Relaxed structures: Fm-3m MgO(100) on Pm-3m CsBr(100)

4 cells of MgO(100) on 2 of CsBr(100), with [01-1] along [011]; the film is strained by +2.1% and +2.1% in the plane and −0.9% along its normal. The learned potential PET-MAD placed the film on the substrate, for up to three pairs of terminations. DFT then relaxed up to 6 Å on each side of the interface, with the rest of the substrate held and the rest of the film rigid, and the same atoms of each slab alone.

The interface (10 Br, 10 Cs, 36 Mg and 36 O atoms), relaxed in r2SCAN+rVV10:
92
Lattice="4.2709 4.2709 0 -4.2709 4.2709 0 0 0 53.76" pbc="T T F"
Br 2.132 2.138 6.818
Cs 0 0 8.625
Cs 0.005 4.277 8.621
Br -2.133 2.137 10.668
Br 2.132 2.137 10.877
Cs 0 0 12.898
Cs 0 4.271 12.898
Br -2.135 2.135 15.034
Br 2.135 2.135 15.034
Cs 0 0 17.169
Cs 0 4.271 17.169
Br -2.135 2.135 19.305
Br 2.135 2.135 19.305
Cs 0 0 21.44
Cs 0 4.271 21.44
Br 2.119 6.379 23.472
Br -2.15 6.38 23.722
Cs -0.075 4.177 25.746
Cs -0.012 8.494 25.73
Br 2.044 6.271 27.414
O -0.375 1.627 30.322
O -2.532 3.785 30.326
O 1.741 3.754 30.29
O -0.405 5.899 30.291
Mg 1.747 5.907 30.267
Mg -0.399 3.76 30.36
Mg -2.531 5.899 30.377
Mg -0.391 8.039 30.365
Mg -0.4 1.629 32.403
Mg -2.53 3.759 32.403
O -0.392 3.766 32.413
Mg 1.74 3.772 32.399
O -2.526 5.904 32.423
Mg -0.387 5.899 32.399
O 1.74 5.898 32.394
O -0.398 8.033 32.415
O -0.397 1.629 34.485
O -2.531 3.763 34.485
Mg -0.394 3.765 34.484
O 1.74 3.767 34.486
Mg -2.53 5.901 34.482
O -0.393 5.899 34.486
Mg 1.74 5.899 34.481
Mg -0.396 8.034 34.484
Mg -0.395 1.629 36.561
Mg -2.531 3.764 36.561
O -0.395 3.764 36.561
Mg 1.74 3.764 36.561
O -2.531 5.9 36.561
Mg -0.395 5.9 36.561
O 1.74 5.9 36.561
O -0.395 8.035 36.561
O -0.395 1.629 38.635
O -2.531 3.764 38.635
Mg -0.395 3.764 38.635
O 1.74 3.764 38.635
Mg -2.531 5.9 38.635
O -0.395 5.9 38.635
Mg 1.74 5.9 38.635
Mg -0.395 8.035 38.635
Mg -0.395 1.629 40.709
Mg -2.531 3.764 40.709
O -0.395 3.764 40.709
Mg 1.74 3.764 40.709
O -2.531 5.9 40.709
Mg -0.395 5.9 40.709
O 1.74 5.9 40.709
O -0.395 8.035 40.709
O -0.397 1.627 42.77
O -2.533 3.763 42.77
Mg -0.398 3.763 42.785
O 1.738 3.763 42.77
Mg -2.533 5.898 42.785
O -0.397 5.898 42.77
Mg 1.738 5.898 42.785
Mg -0.397 8.034 42.785
O -0.398 3.762 44.841
O -2.533 5.897 44.841
O 1.738 5.897 44.841
O -0.398 8.033 44.841
Mg -0.396 1.627 44.859
Mg -2.531 3.763 44.859
Mg 1.74 3.763 44.859
Mg -0.396 5.898 44.859
O -0.396 1.626 46.947
O -2.531 3.761 46.947
Mg -0.396 3.761 46.925
O 1.739 3.761 46.947
Mg -2.531 5.897 46.925
O -0.396 5.897 46.947
Mg 1.74 5.897 46.925
Mg -0.396 8.032 46.925

The strained slab of Fm-3m MgO(100) alone (36 Mg and 36 O atoms), relaxed in r2SCAN+rVV10:
72
Lattice="4.2709 4.2709 0 -4.2709 4.2709 0 0 0 30.24" pbc="T T F"
O -0.401 1.621 6.792
O -2.536 3.756 6.792
Mg -0.401 3.756 6.835
O 1.735 3.756 6.792
Mg -2.536 5.891 6.835
O -0.401 5.891 6.792
Mg 1.735 5.891 6.835
Mg -0.401 8.027 6.835
Mg -0.401 1.62 8.889
Mg -2.536 3.756 8.889
O -0.401 3.756 8.896
Mg 1.735 3.756 8.889
O -2.536 5.891 8.896
Mg -0.401 5.891 8.889
O 1.735 5.891 8.896
O -0.401 8.027 8.896
O -0.401 1.621 10.969
O -2.536 3.756 10.969
Mg -0.401 3.756 10.971
O 1.735 3.756 10.969
Mg -2.536 5.891 10.971
O -0.401 5.891 10.969
Mg 1.735 5.891 10.971
Mg -0.401 8.027 10.971
Mg -0.401 1.621 13.046
Mg -2.536 3.756 13.046
O -0.401 3.756 13.046
Mg 1.735 3.756 13.046
O -2.536 5.891 13.046
Mg -0.401 5.891 13.046
O 1.735 5.892 13.046
O -0.401 8.027 13.046
O -0.401 1.621 15.12
O -2.536 3.756 15.12
Mg -0.401 3.756 15.12
O 1.735 3.756 15.12
Mg -2.536 5.891 15.12
O -0.401 5.891 15.12
Mg 1.735 5.892 15.12
Mg -0.401 8.027 15.12
Mg -0.401 1.621 17.194
Mg -2.536 3.756 17.194
O -0.401 3.756 17.194
Mg 1.735 3.756 17.194
O -2.536 5.891 17.194
Mg -0.401 5.891 17.194
O 1.735 5.892 17.194
O -0.401 8.027 17.194
O -0.402 1.619 19.255
O -2.538 3.755 19.255
Mg -0.403 3.755 19.27
O 1.733 3.755 19.255
Mg -2.538 5.89 19.27
O -0.402 5.89 19.255
Mg 1.733 5.89 19.27
Mg -0.403 8.025 19.27
Mg -0.401 1.619 21.345
Mg -2.537 3.755 21.345
O -0.403 3.754 21.327
Mg 1.734 3.755 21.345
O -2.538 5.889 21.327
Mg -0.401 5.89 21.345
O 1.733 5.889 21.327
O -0.403 8.025 21.327
O -0.401 1.618 23.432
O -2.537 3.753 23.432
Mg -0.401 3.753 23.41
O 1.734 3.753 23.432
Mg -2.536 5.888 23.41
O -0.402 5.889 23.432
Mg 1.735 5.888 23.41
Mg -0.401 8.024 23.41

The interface (10 Br, 10 Cs, 36 Mg and 36 O atoms), relaxed in r2SCAN+rVV10:
92
Lattice="4.2709 4.2709 0 -4.2709 4.2709 0 0 0 53.76" pbc="T T F"
Cs 0.006 8.532 6.806
Br -2.125 2.131 8.575
Br -2.134 6.403 8.573
Cs 0.006 4.268 10.604
Cs -4.267 4.268 10.855
Br -2.135 2.135 12.872
Br 2.135 2.135 12.872
Cs 0 0 15.008
Cs 0 4.271 15.008
Br -2.135 2.135 17.143
Br 2.135 2.135 17.143
Cs 0 0 19.279
Cs 0 4.271 19.279
Br -2.135 2.135 21.414
Br 2.135 2.135 21.414
Cs 0 4.269 23.411
Cs 0.001 8.534 23.739
Br -2.135 6.397 25.72
Br 2.133 6.397 25.696
Cs 0.001 4.259 27.27
O -1.032 1.127 30.335
Mg 1.102 1.122 30.34
O -3.164 3.259 30.335
O 1.097 3.267 30.308
Mg 3.243 3.263 30.339
O -1.024 5.388 30.309
Mg -1.046 3.245 30.398
Mg 1.12 5.411 30.391
Mg -1.025 1.119 32.425
O 1.107 1.128 32.42
Mg -3.172 3.266 32.425
O -1.03 3.261 32.434
Mg 1.108 3.258 32.417
O 3.238 3.259 32.42
Mg -1.034 5.4 32.417
O 1.104 5.396 32.433
O -1.03 1.124 34.5
Mg 1.106 1.127 34.504
O -3.168 3.262 34.5
Mg -1.03 3.261 34.504
O 1.105 3.26 34.5
Mg 3.239 3.26 34.504
O -1.031 5.397 34.5
Mg 1.104 5.396 34.504
Mg -1.031 1.125 36.579
O 1.105 1.125 36.579
Mg -3.166 3.261 36.579
O -1.031 3.261 36.579
Mg 1.105 3.261 36.579
O 3.24 3.261 36.579
Mg -1.031 5.396 36.579
O 1.105 5.396 36.579
O -1.031 1.125 38.653
Mg 1.105 1.125 38.653
O -3.166 3.261 38.653
Mg -1.031 3.261 38.653
O 1.105 3.261 38.653
Mg 3.24 3.261 38.653
O -1.031 5.396 38.653
Mg 1.105 5.396 38.653
Mg -1.031 1.125 40.727
O 1.105 1.125 40.727
Mg -3.166 3.261 40.727
O -1.031 3.261 40.727
Mg 1.105 3.261 40.727
O 3.24 3.261 40.727
Mg -1.031 5.396 40.727
O 1.105 5.396 40.727
O -1.033 1.124 42.788
Mg 1.102 1.124 42.803
O -3.168 3.259 42.788
Mg -1.033 3.259 42.803
O 1.103 3.259 42.788
Mg 3.238 3.259 42.803
O -1.032 5.395 42.788
Mg 1.103 5.395 42.803
Mg -1.031 1.124 44.878
O 1.103 1.123 44.86
Mg -3.167 3.259 44.878
O -1.033 3.258 44.86
Mg 1.104 3.259 44.878
O 3.238 3.258 44.86
Mg -1.031 5.395 44.878
O 1.102 5.394 44.86
Mg 1.104 1.122 46.943
Mg -1.031 3.258 46.943
Mg 3.24 3.258 46.943
Mg 1.104 5.393 46.943
O -1.032 1.122 46.965
O -3.167 3.258 46.965
O 1.104 3.258 46.965
O -1.031 5.393 46.965
